Relaxed crystal structures

AgZn3InS5 (P1), relaxed in HSE06:
{"group": "P1", "cell": {"a": 6.458, "b": 6.827, "c": 10.455, "alpha": 70.85, "beta": 89.96, "gamma": 89.95}, "sites": [["Ag", "1a", 0, 0, 0], ["Ag", "1a", 0.498, 0.5221, 0.6038], ["Zn", "1a", 0.0027, 0.1934, 0.5928], ["Zn", "1a", 0.4958, 0.9373, 0.7933], ["Zn", "1a", 0.4972, 0.3359, 0.0071], ["Zn", "1a", 0.497, 0.1269, 0.4066], ["Zn", "1a", 0.9898, 0.3927, 0.2101], ["Zn", "1a", 0.9951, 0.8003, 0.4053], ["In", "1a", 0.4975, 0.7365, 0.1989], ["In", "1a", 0.997, 0.6025, 0.8025], ["S", "1a", 0.3603, 0.8147, 0.3953], ["S", "1a", 0.3622, 0.1756, 0.5985], ["S", "1a", 0.3627, 0.3889, 0.2066], ["S", "1a", 0.3787, 0.6004, 0.8175], ["S", "1a", 0.3947, 0.0145, 0.9908], ["S", "1a", 0.86, 0.9463, 0.7855], ["S", "1a", 0.8609, 0.3467, 0.0123], ["S", "1a", 0.8643, 0.1268, 0.4], ["S", "1a", 0.8794, 0.7166, 0.2162], ["S", "1a", 0.8939, 0.5235, 0.5972]]}
